Relaxed structures from a DFT study of an O vacancy near the interface of SiO2 on Si(111)

They can include metastable forms and reference structures, such as a clean host or a free molecule. Learned potentials proposed many of the starting structures, and made any amorphous part.

A periodic cell (H6O84Si182, charge +2), relaxed in r2SCAN:
272
Lattice="11.5491 0 0 0 13.3358 0 -0.2515 0.7446 30.4363" pbc="T T T"
Si 9.562 3.632 0.612
Si 7.609 0.149 0.688
Si 11.487 0.28 0.706
Si 0.008 6.899 0.716
Si 3.715 6.934 0.729
Si 1.859 10.264 0.702
Si 5.627 10.349 0.667
Si 9.627 10.279 0.683
Si 3.785 0.358 0.795
Si 1.922 3.467 0.786
Si 7.625 6.856 0.779
Si 5.712 3.553 1.035
Si 7.61 9.172 1.305
Si 7.701 2.41 1.426
Si 11.454 2.491 1.487
Si 1.87 5.727 1.499
Si 5.657 5.84 1.52
Si 9.596 5.816 1.49
Si 11.506 9.127 1.492
Si 3.77 9.158 1.495
Si 1.863 12.494 1.462
Si 9.574 12.478 1.49
Si 5.671 12.508 1.551
Si 3.777 2.465 1.77
Si 7.625 9.148 3.721
Si 7.643 2.458 3.829
Si 9.58 5.805 3.843
Si 3.779 9.142 3.846
Si 11.484 9.129 3.841
Si 1.859 12.478 3.83
Si 9.557 12.472 3.842
Si 11.468 2.484 3.852
Si 1.86 5.774 3.858
Si 5.688 5.793 3.888
Si 5.69 12.48 3.893
Si 3.802 2.482 4.074
Si 9.559 1.35 4.637
Si 7.643 4.69 4.601
Si 1.856 8.011 4.617
Si 5.718 8.047 4.6
Si 9.534 8.04 4.593
Si 7.628 11.345 4.601
Si 11.482 11.358 4.616
Si 1.825 1.347 4.665
Si 5.743 1.347 4.697
Si 3.772 4.72 4.719
Si 11.479 4.691 4.656
Si 3.762 11.36 4.651
Si 1.838 1.349 7.022
Si 5.726 1.349 7.036
Si 9.547 1.358 6.993
Si 7.636 4.695 6.962
Si 11.479 4.694 7.001
Si 1.855 8.015 6.971
Si 5.713 8.029 6.97
Si 9.543 8.03 6.966
Si 7.632 11.343 6.966
Si 3.768 11.356 7.006
Si 11.474 11.356 6.972
Si 3.781 4.705 7.05
Si 3.776 0.244 7.79
Si 7.639 0.22 7.78
Si 11.457 0.231 7.785
Si 1.846 3.58 7.783
Si 5.722 3.584 7.766
Si 9.547 3.584 7.76
Si 3.782 6.931 7.779
Si 7.625 6.913 7.766
Si 11.472 6.922 7.761
Si 1.834 10.233 7.761
Si 5.703 10.248 7.767
Si 9.553 10.245 7.769
Si 1.849 3.582 10.128
Si 5.729 3.581 10.109
Si 9.548 3.589 10.108
Si -0.068 6.918 10.123
Si 3.78 6.915 10.128
Si 7.622 6.911 10.132
Si 1.825 10.223 10.113
Si 5.702 10.245 10.128
Si 9.554 10.248 10.133
Si 7.627 13.561 10.129
Si 11.451 13.567 10.142
Si 3.773 13.582 10.151
Si -0.09 2.469 10.878
Si 3.794 2.497 10.878
Si 7.642 2.451 10.887
Si 1.856 5.801 10.916
Si 5.692 5.788 10.912
Si 9.557 5.812 10.898
Si 3.762 9.138 10.883
Si 7.632 9.138 10.908
Si 1.832 12.442 10.88
Si 5.7 12.463 10.927
Si 11.454 9.122 10.951
Si 9.525 12.46 10.954
Si 7.657 2.447 13.236
Si -0.083 2.47 13.219
Si 3.807 2.523 13.22
Si 3.753 9.133 13.224
Si 1.821 12.426 13.223
Si 1.863 5.796 13.282
Si 5.684 5.773 13.272
Si 9.572 5.815 13.252
Si -0.11 9.112 13.328
Si 7.636 9.135 13.265
Si 5.693 12.468 13.291
Si 9.499 12.469 13.324
Si 1.88 1.351 13.833
Si 5.689 8.021 13.938
Si 5.703 1.39 14.004
Si -0.069 4.677 14.036
Si 7.654 4.675 13.957
Si 3.753 11.34 14.018
Si 9.574 1.372 14.096
Si 1.853 8.015 14.059
Si 7.58 11.323 14.144
Si 11.42 11.354 14.057
Si 3.76 4.705 14.168
Si 9.502 7.997 14.152
Si 1.927 1.327 16.115
Si 5.706 1.398 16.345
Si 7.682 4.643 16.281
Si 5.677 8.016 16.252
Si -0.042 4.675 16.391
Si 1.857 8.016 16.416
Si 3.713 11.329 16.362
Si 11.36 11.349 16.411
Si 9.61 1.387 16.483
Si 7.53 11.288 16.546
Si 3.76 4.706 16.608
Si 9.464 7.939 16.561
Si 3.795 13.567 17.025
Si 1.811 3.429 17.143
Si 1.74 10.26 17.096
Si 0.068 13.602 17.052
Si 7.613 13.595 17.057
Si 5.78 3.622 17.17
Si 7.432 6.784 17.174
Si -0.059 6.889 17.181
Si 5.531 10.136 17.237
Si 9.592 3.642 17.271
Si 3.831 7.017 17.276
Si 9.474 10.174 17.308
H 3.751 13.608 18.505
O 0.554 13.771 18.634
O 1.56 2.978 18.734
O 6.889 6.471 18.744
O 1.595 10.317 18.731
O 7.444 13.764 18.683
O 6.071 3.878 18.805
O 9.673 3.85 18.93
O 4.128 7.387 18.891
O 5.21 9.833 18.856
O 9.518 10.064 18.97
Si 1.202 1.615 19.531
Si 0.129 6.788 19.508
Si 6.539 5.172 19.657
Si 4.495 8.703 19.796
H 1.179 5.831 19.942
O 10.226 6.224 20.075
O 0.534 8.272 20.085
Si 1.57 9.53 20.13
Si 8.041 13.278 20.071
O 7.878 11.683 20.246
O 9.591 13.679 20.224
O 2.523 1.05 20.284
Si 9.486 4.782 20.25
Si 8.873 10.413 20.404
O 7.882 4.904 20.519
O 3.1 9.141 20.478
O 0.103 1.917 20.682
O 5.298 5.394 20.741
O 7.985 9.21 21.026
O 5.49 8.471 21.081
O 7.231 0.732 21.186
Si 10.641 0.84 21.339
O 1.096 10.577 21.255
O 10.022 10.731 21.481
O 4.739 1.499 21.58
O 10.059 4.138 21.611
Si 3.13 1.5 21.697
O -0.091 12.896 21.875
O 2.554 2.989 22.044
Si 6.696 9.069 21.981
Si -0.118 11.289 22.016
Si 6.117 1.033 22.256
Si 4.961 5.39 22.294
O 9.92 1.662 22.545
O 1.471 7.26 22.601
O 6.385 10.466 22.75
O 3.95 6.506 22.822
Si 10.315 3.2 22.887
O 2.69 13.837 22.897
O 6.593 5.381 22.953
H 0.797 7.834 22.971
O 6.733 2.315 23.08
O 4.762 4 23.173
O 7.042 7.962 23.156
O 5.905 13.083 23.188
O 0.282 3.265 23.376
Si 1.869 3.435 23.453
Si 6.296 3.725 23.642
Si 2.482 6.504 23.601
O 0.021 10.921 23.572
O 2.161 4.956 23.816
Si 6.163 11.634 23.853
Si 7.02 6.64 24.025
O 9.443 3.72 24.152
Si 2.32 0.846 24.445
O 2.454 2.456 24.615
O 8.399 6.108 24.668
O 4.87 11.277 24.737
O 0.797 13.757 24.718
O 2.355 11.016 24.924
O 7.428 11.775 24.866
H 9.913 13.163 24.877
O 7.034 3.919 25.045
Si 0.78 10.68 24.961
O 5.781 6.525 25.064
O 2.408 7.163 25.077
Si 8.562 4.553 25.184
O 0.66 9.105 25.267
O 3.356 13.404 25.41
Si 3.597 11.807 25.57
Si 11.159 13.15 25.639
Si 1.486 8.009 26.109
O 0.079 11.642 26.056
Si 7.569 12.003 26.464
O 9.048 4.524 26.701
Si 5.755 6.425 26.689
O 0.348 7.189 26.933
O 8.988 11.385 26.941
O 7.45 13.575 26.854
O 10.98 0.707 26.963
O 7.01 7.348 27.056
O 3.819 11.517 27.149
O 2.459 8.688 27.211
O 6.406 11.213 27.23
O 5.953 4.918 27.262
O 4.349 6.903 27.259
O 1.655 1.853 27.826
O 6.082 2.31 27.781
O 3.752 3.484 27.809
O 10.672 9.429 27.789
O 11.021 3.208 27.878
Si 7.361 1.338 28.03
Si 0.059 1.701 28.048
O 8.651 2.28 27.992
Si 9.482 3.655 28.003
O 9.445 7.116 27.973
Si 10.9 7.829 28.046
Si 5.046 10.895 28.007
Si 5.319 3.683 28.062
Si 3.729 8.161 28.056
O 4.863 9.295 28.125
Si 9.388 10.366 28.131
Si 7.984 7.748 28.264
O 8.142 9.347 28.381
Si 2.695 2.669 28.744
O 9.225 4.451 29.383
O 11.259 1.092 29.497
O -0.04 7.595 29.514
O 3.321 7.667 29.523
O 9.593 11.209 29.485
O 5.119 11.465 29.506
O 7.252 13.997 29.484
O 3.526 1.586 29.632
O 1.919 3.788 29.632
H 5.468 4.056 29.58
O 7.283 7.211 29.602
H 1.613 10.985 29.645

A periodic cell (H6O84Si182), relaxed in r2SCAN:
272
Lattice="11.5491 0 0 0 13.3358 0 -0.2515 0.7446 30.4363" pbc="T T T"
Si 7.527 0.22 0.585
Si 9.497 3.615 0.576
Si 9.488 10.194 0.643
Si 11.383 0.257 0.702
Si 0.008 6.885 0.736
Si 3.737 6.922 0.748
Si 1.806 10.267 0.726
Si 5.561 10.316 0.706
Si 3.73 0.369 0.823
Si 1.894 3.418 0.785
Si 5.628 3.586 0.862
Si 7.593 6.865 0.853
Si 7.59 2.459 1.393
Si 7.522 9.152 1.423
Si 9.459 12.441 1.399
Si 11.395 2.481 1.47
Si 1.872 5.701 1.488
Si 9.579 5.8 1.484
Si 3.704 9.141 1.533
Si 11.434 9.128 1.466
Si 1.795 12.506 1.46
Si 5.633 12.509 1.509
Si 5.641 5.796 1.568
Si 3.786 2.493 1.772
Si 7.613 2.459 3.785
Si 11.425 2.476 3.843
Si 9.555 5.796 3.842
Si 11.435 9.135 3.827
Si 7.573 9.15 3.806
Si 1.806 12.487 3.831
Si 9.496 12.465 3.784
Si 1.846 5.765 3.853
Si 5.66 5.819 3.908
Si 3.739 9.146 3.879
Si 5.658 12.49 3.866
Si 3.748 2.474 4.063
Si 9.513 1.343 4.617
Si 7.61 4.687 4.597
Si 1.81 8.009 4.612
Si 9.504 8.032 4.608
Si 3.726 11.377 4.643
Si 7.586 11.362 4.619
Si 11.425 11.366 4.6
Si 1.782 1.351 4.681
Si 5.709 1.361 4.677
Si 3.755 4.713 4.728
Si 11.459 4.687 4.652
Si 5.669 8.048 4.661
Si 1.806 1.352 7.037
Si 5.707 1.358 7.024
Si 9.53 1.353 6.982
Si 7.619 4.7 6.962
Si 11.464 4.697 7.003
Si 1.828 8.023 6.971
Si 5.685 8.049 7.013
Si 9.524 8.034 6.981
Si 3.747 11.375 7.005
Si 7.608 11.363 6.983
Si 11.441 11.367 6.967
Si 3.761 4.711 7.058
Si 7.619 0.238 7.793
Si 11.431 0.236 7.807
Si 3.758 0.261 7.8
Si 1.828 3.585 7.801
Si 5.706 3.592 7.776
Si 9.531 3.584 7.758
Si 3.755 6.938 7.794
Si 7.604 6.92 7.783
Si 11.455 6.926 7.774
Si 1.811 10.247 7.756
Si 5.68 10.271 7.79
Si 9.529 10.255 7.782
Si 1.842 3.592 10.149
Si 5.723 3.595 10.123
Si 9.544 3.597 10.111
Si -0.07 6.931 10.136
Si 3.77 6.931 10.141
Si 1.82 10.242 10.116
Si 5.696 10.272 10.149
Si 7.622 13.578 10.144
Si 3.771 0.264 10.167
Si 7.615 6.93 10.153
Si 9.545 10.263 10.15
Si 11.44 13.576 10.164
Si 3.792 2.514 10.908
Si 7.639 2.466 10.908
Si 11.452 2.48 10.904
Si 1.854 5.814 10.937
Si 5.684 5.806 10.933
Si 9.555 5.822 10.902
Si 3.758 9.156 10.898
Si 7.623 9.161 10.939
Si 1.831 12.458 10.899
Si 11.453 9.139 10.962
Si 5.699 12.485 10.958
Si 9.516 12.474 10.985
Si -0.08 2.488 13.249
Si 3.766 9.156 13.24
Si 1.836 12.447 13.243
Si 3.817 2.545 13.257
Si 7.665 2.466 13.258
Si 1.88 5.817 13.3
Si 5.69 5.798 13.296
Si 9.583 5.832 13.251
Si -0.096 9.133 13.341
Si 7.639 9.17 13.304
Si 5.71 12.491 13.324
Si 9.503 12.488 13.359
Si 1.887 1.373 13.866
Si 5.717 1.409 14.045
Si -0.054 4.705 14.047
Si 7.666 4.698 13.967
Si 5.698 8.045 13.982
Si 3.771 11.361 14.044
Si 9.575 1.39 14.14
Si 1.87 8.038 14.076
Si 9.513 8.014 14.15
Si -0.112 11.376 14.079
Si 3.773 4.729 14.214
Si 7.591 11.358 14.22
Si 1.939 1.355 16.151
Si 7.709 4.668 16.284
Si 5.706 8.046 16.303
Si 5.723 1.429 16.389
Si -0.007 4.724 16.396
Si 1.897 8.048 16.431
Si 3.756 11.353 16.39
Si 11.398 11.377 16.433
Si 9.617 1.419 16.535
Si 9.488 7.957 16.547
Si 7.562 11.346 16.648
Si 3.787 4.74 16.668
Si 1.785 10.288 17.116
Si 0.078 13.632 17.093
Si 3.81 13.592 17.053
Si 1.825 3.462 17.179
Si 5.82 3.653 17.202
Si 7.468 6.798 17.2
Si -0.026 6.943 17.191
Si 7.616 13.666 17.198
Si 9.635 3.689 17.272
Si 3.862 7.058 17.343
Si 5.569 10.165 17.306
Si 9.522 10.181 17.31
H 3.764 13.617 18.533
O 0.546 0.461 18.679
O 1.678 10.334 18.75
O 7.429 0.589 18.822
O 1.526 3.006 18.757
O 6.177 3.882 18.811
O 6.959 6.472 18.764
O 9.765 3.92 18.914
O 5.242 9.865 18.92
O 4.143 7.447 18.951
O 9.641 9.981 18.959
Si 0.177 6.859 19.52
Si 1.207 1.641 19.574
Si 6.61 5.173 19.702
H 1.216 5.877 19.913
Si 4.541 8.739 19.886
O 8.021 11.704 20.027
O 10.258 6.315 20.054
O 0.603 8.324 20.134
Si 9.572 4.843 20.245
Si 1.624 9.594 20.175
Si 8.051 13.307 20.163
O 2.559 1.102 20.277
Si 8.944 10.419 20.347
O 9.559 13.826 20.365
O 7.977 4.896 20.526
O 3.147 9.209 20.563
O 5.359 5.385 20.725
O 0.152 1.923 20.76
O 7.996 9.277 20.973
O 5.55 8.5 21.156
O 1.117 10.693 21.238
O 7.222 13.76 21.44
Si 10.642 0.93 21.472
O 4.801 1.409 21.544
O 10.266 4.214 21.547
O 10.048 10.765 21.457
Si 3.201 1.486 21.699
Si 6.754 9.207 22.007
Si -0.117 11.325 22.048
O -0.158 12.94 22.006
O 2.765 2.995 22.118
Si 5.221 5.55 22.328
Si 6.053 0.89 22.407
O 1.418 6.914 22.595
O 6.334 10.674 22.558
O 9.994 1.838 22.659
O 6.667 6.13 22.736
O 3.969 6.485 22.786
Si 10.503 3.374 22.897
O 2.677 13.805 22.858
H 0.647 7.348 22.966
O 5.131 4.147 23.149
O 0.488 3.297 23.322
O 5.582 13.014 23.337
O 6.659 2.039 23.364
O 7.232 8.475 23.39
Si 2.065 3.396 23.53
Si 2.566 6.393 23.614
O 0.016 10.848 23.573
Si 6.062 11.579 23.868
O 2.427 4.854 24.043
Si 7.097 6.995 24.013
O 9.803 4.13 24.128
Si 6.049 3.294 24.184
Si 2.362 0.745 24.435
O 2.562 2.337 24.66
O 8.461 6.393 24.673
O 0.83 13.712 24.749
O 7.323 4.073 24.771
O 4.856 11.024 24.783
O 7.359 11.747 24.834
H 9.948 13.086 24.798
O 2.332 10.882 24.924
O 2.407 7.176 25.031
Si 0.749 10.598 24.978
Si 8.716 4.82 25.073
O 5.859 6.898 25.073
O 0.599 9.041 25.332
O 3.382 13.237 25.356
Si 3.587 11.645 25.571
Si 11.155 13.098 25.621
Si 1.494 7.95 26.117
O 0.077 11.595 26.056
Si 7.575 11.981 26.424
O 5.45 4.627 26.461
Si 5.675 6.242 26.537
O 9.146 4.669 26.621
O 7.599 13.55 26.799
O 8.97 11.28 26.854
O 10.879 13.98 26.936
O 0.376 7.117 26.968
O 2.502 8.605 27.204
O 3.791 11.412 27.162
O 5.905 2.125 27.34
O 7.052 6.572 27.29
O 4.381 6.78 27.309
O 6.396 11.304 27.276
Si 5.165 3.536 27.634
O 3.58 3.297 27.693
O 8.428 2.469 27.822
O 10.916 3.14 27.842
O 8.017 9.069 27.831
O 10.612 9.324 27.79
Si 7.258 1.382 27.855
O 1.525 1.716 27.914
Si 9.416 3.729 27.912
Si 3.794 8.092 28.035
O 4.954 9.21 27.993
Si 9.227 10.152 27.982
Si 5.054 10.823 27.995
Si -0.077 1.633 28.051
O 9.496 6.974 28.113
Si 10.918 7.745 28.083
Si 7.967 7.497 28.22
Si 2.606 2.574 28.748
H 5.648 4.102 28.937
O 9.201 4.451 29.348
O 7.113 0.832 29.37
O 9.217 10.876 29.425
O 11.048 1.041 29.49
O 0.027 7.59 29.541
O 3.396 7.715 29.538
O 5.075 11.313 29.523
O 3.463 1.523 29.647
O 1.864 3.726 29.629
O 7.302 7.372 29.666
H 1.59 10.983 29.669

A periodic cell (H6O84Si182, charge +1, net moment 1 μB), relaxed in r2SCAN:
272
Lattice="11.5491 0 0 0 13.3358 0 -0.2515 0.7446 30.4363" pbc="T T T"
Si 7.594 0.216 0.587
Si 2.006 3.465 0.646
Si 9.562 3.644 0.558
Si 9.602 10.288 0.606
Si 11.462 0.292 0.659
Si 3.805 0.41 0.706
Si 0.046 6.908 0.704
Si 3.773 6.953 0.713
Si 1.872 10.29 0.682
Si 5.626 10.354 0.657
Si 5.701 3.617 0.776
Si 7.636 6.862 0.816
Si 7.615 9.184 1.309
Si 7.666 2.472 1.368
Si 11.505 2.527 1.385
Si 1.922 5.724 1.45
Si 11.506 9.156 1.443
Si 1.879 12.539 1.398
Si 9.546 12.498 1.421
Si 9.631 5.825 1.479
Si 3.774 9.174 1.495
Si 5.682 12.54 1.488
Si 5.68 5.831 1.556
Si 3.85 2.514 1.702
Si 7.628 9.168 3.717
Si 7.654 2.477 3.758
Si 11.492 2.505 3.772
Si 1.883 5.777 3.817
Si 9.595 5.814 3.829
Si 3.784 9.161 3.84
Si 11.483 9.152 3.799
Si 1.863 12.507 3.777
Si 5.694 12.507 3.84
Si 9.549 12.492 3.784
Si 5.694 5.828 3.887
Si 3.8 2.494 3.997
Si 1.838 1.371 4.635
Si 9.573 1.381 4.579
Si 7.652 4.703 4.585
Si 11.504 4.7 4.629
Si 1.858 8.023 4.585
Si 5.725 8.068 4.61
Si 9.545 8.056 4.579
Si 3.769 11.39 4.621
Si 7.631 11.373 4.58
Si 11.485 11.385 4.574
Si 5.753 1.377 4.655
Si 3.789 4.724 4.706
Si 9.56 1.373 6.948
Si 7.643 4.708 6.947
Si 1.855 8.027 6.945
Si 7.633 11.365 6.948
Si 11.475 11.375 6.941
Si 1.837 1.362 6.996
Si 5.729 1.366 7.001
Si 3.783 4.712 7.035
Si 11.49 4.702 6.981
Si 9.548 8.046 6.953
Si 5.717 8.055 6.969
Si 3.77 11.377 6.983
Si 9.558 3.596 7.75
Si 1.838 10.249 7.745
Si 7.65 0.246 7.761
Si 11.461 0.247 7.776
Si 3.783 0.266 7.778
Si 1.853 3.588 7.787
Si 5.731 3.598 7.763
Si 3.787 6.945 7.767
Si 7.631 6.931 7.764
Si 11.48 6.934 7.752
Si 5.708 10.274 7.767
Si 9.558 10.266 7.76
Si 3.774 0.26 10.145
Si 1.848 3.586 10.136
Si 5.731 3.592 10.109
Si 9.55 3.599 10.104
Si -0.065 6.929 10.116
Si 3.781 6.926 10.117
Si 7.623 6.93 10.135
Si 1.825 10.234 10.105
Si 5.703 10.263 10.128
Si 9.552 10.263 10.132
Si 7.632 13.576 10.118
Si 11.448 13.576 10.138
Si 3.801 2.508 10.897
Si 7.648 2.462 10.9
Si 11.456 2.475 10.898
Si 1.863 5.812 10.919
Si 5.695 5.803 10.921
Si 9.561 5.827 10.899
Si 3.766 9.149 10.889
Si 7.633 9.159 10.932
Si 1.837 12.453 10.887
Si 5.706 12.481 10.934
Si 11.456 9.134 10.958
Si 9.526 12.473 10.972
Si -0.098 2.471 13.245
Si 3.81 2.528 13.245
Si 3.754 9.137 13.233
Si 1.821 12.431 13.233
Si 7.656 2.453 13.252
Si 1.868 5.803 13.283
Si 5.683 5.783 13.285
Si 9.569 5.833 13.253
Si 11.432 9.118 13.342
Si 7.63 9.158 13.301
Si 5.694 12.476 13.301
Si 9.492 12.476 13.351
Si 1.878 1.359 13.855
Si 5.712 1.389 14.041
Si -0.068 4.693 14.033
Si 7.661 4.687 13.972
Si 5.691 8.029 13.98
Si 3.759 11.345 14.038
Si 1.855 8.023 14.074
Si 11.424 11.361 14.086
Si 9.559 1.373 14.153
Si 3.764 4.714 14.197
Si 9.495 8.009 14.19
Si 7.572 11.351 14.207
Si 1.907 1.329 16.137
Si 7.683 4.638 16.292
Si 5.673 8.008 16.301
Si 5.694 1.387 16.385
Si -0.048 4.702 16.378
Si 1.851 8.016 16.429
Si 3.717 11.321 16.386
Si 11.356 11.348 16.442
Si 9.572 1.383 16.555
Si 3.758 4.708 16.642
Si 9.438 7.944 16.609
Si 7.505 11.328 16.631
Si 1.749 10.256 17.128
Si 0.052 13.607 17.088
Si 3.776 13.563 17.05
Si 1.79 3.445 17.153
Si 5.789 3.609 17.184
Si 7.411 6.753 17.247
Si -0.066 6.908 17.205
Si 9.613 3.654 17.286
Si 3.823 7.019 17.328
Si 5.527 10.123 17.31
Si 9.457 10.197 17.345
Si 7.572 13.63 17.254
H 3.734 13.589 18.529
O 1.473 3.011 18.726
O 0.539 13.783 18.662
O 6.139 3.797 18.792
O 6.852 6.393 18.786
O 1.66 10.294 18.76
O 7.353 0.51 18.875
O 9.757 3.872 18.924
O 4.1 7.382 18.935
O 5.207 9.8 18.916
O 9.503 10.146 18.997
Si 0.145 6.798 19.536
Si 1.176 1.646 19.552
Si 6.539 5.073 19.723
H 1.19 5.824 19.927
Si 4.513 8.663 19.882
O 10.228 6.252 20.07
O 0.563 8.278 20.11
O 2.544 1.14 20.241
Si 1.599 9.535 20.181
Si 9.532 4.784 20.264
O 7.869 11.748 20.333
Si 7.973 13.36 20.279
O 9.526 13.786 20.336
Si 8.845 10.458 20.442
O 7.933 4.825 20.504
O 3.122 9.139 20.559
O 0.108 1.916 20.725
O 5.284 5.18 20.758
O 7.971 9.219 20.986
O 5.535 8.378 21.124
O 1.086 10.615 21.256
Si 10.626 0.887 21.431
O 7.25 0.733 21.522
O 4.775 1.474 21.527
O 10.013 10.731 21.506
O 10.187 4.164 21.591
Si 3.175 1.539 21.664
O -0.137 12.907 21.923
Si 6.73 9.052 22.015
Si -0.135 11.297 22.045
O 2.706 3.042 22.077
Si 5.149 5.381 22.368
Si 5.954 0.894 22.459
O 9.965 1.748 22.638
O 1.418 6.99 22.573
O 6.307 10.478 22.625
O 6.623 5.933 22.704
O 3.932 6.394 22.762
O 2.662 13.842 22.814
Si 10.446 3.283 22.914
H 0.65 7.423 22.952
O 5.519 12.815 23.058
O 0.438 3.219 23.314
O 4.997 4.055 23.303
O 7.192 8.268 23.368
Si 2.006 3.407 23.502
Si 2.532 6.402 23.595
O 0.003 10.898 23.589
O 6.222 1.822 23.745
Si 6.037 11.509 23.822
O 2.283 4.877 24.035
Si 7.043 6.791 23.988
O 9.738 3.945 24.188
Si 2.369 0.766 24.392
Si 5.824 3.226 24.442
O 2.567 2.361 24.62
O 8.422 6.227 24.635
O 0.849 13.71 24.719
O 7.246 3.917 24.803
O 4.849 11.027 24.798
O 7.325 11.806 24.781
H 9.952 13.133 24.807
O 2.321 10.944 24.93
O 5.801 6.603 25.035
O 2.411 7.202 25.009
Si 0.743 10.641 24.987
Si 8.636 4.671 25.086
O 0.606 9.078 25.315
O 3.425 13.284 25.303
Si 3.591 11.689 25.562
Si 11.171 13.138 25.612
Si 1.502 7.982 26.091
O 0.07 11.635 26.071
Si 7.578 11.985 26.378
O 9.064 4.619 26.644
Si 5.746 6.3 26.628
Si 5.151 3.281 26.712
O 8.962 11.248 26.8
O 7.65 13.54 26.802
O 10.936 0.721 26.909
O 0.382 7.151 26.942
O 5.818 4.743 27.041
O 7.046 7.089 27.129
O 2.495 8.649 27.187
O 6.398 11.3 27.22
O 3.791 11.483 27.158
O 4.374 6.838 27.256
O 3.688 3.259 27.418
O 5.977 2.108 27.471
O 10.662 9.388 27.785
Si 7.328 1.347 27.895
O 1.595 1.794 27.869
O 8.53 2.398 27.922
O 10.965 3.203 27.858
Si 9.435 3.721 27.931
Si -0.004 1.698 28.023
O 9.488 7.065 28.041
Si 10.93 7.796 28.046
Si 3.789 8.128 28.007
O 4.931 9.264 28.015
Si 9.334 10.289 28.045
Si 5.056 10.872 27.971
Si 7.995 7.645 28.271
O 8.098 9.258 28.27
Si 2.765 2.646 28.587
O 9.23 4.497 29.343
O 7.192 0.741 29.393
O 9.487 11.164 29.398
O 11.142 1.066 29.455
O 3.577 1.596 29.542
O 2.097 3.843 29.492
O 0.023 7.603 29.511
O 3.401 7.723 29.512
O 5.11 11.393 29.492
H 1.642 10.988 29.627
H 5.291 4.374 29.73
O 7.313 7.209 29.656
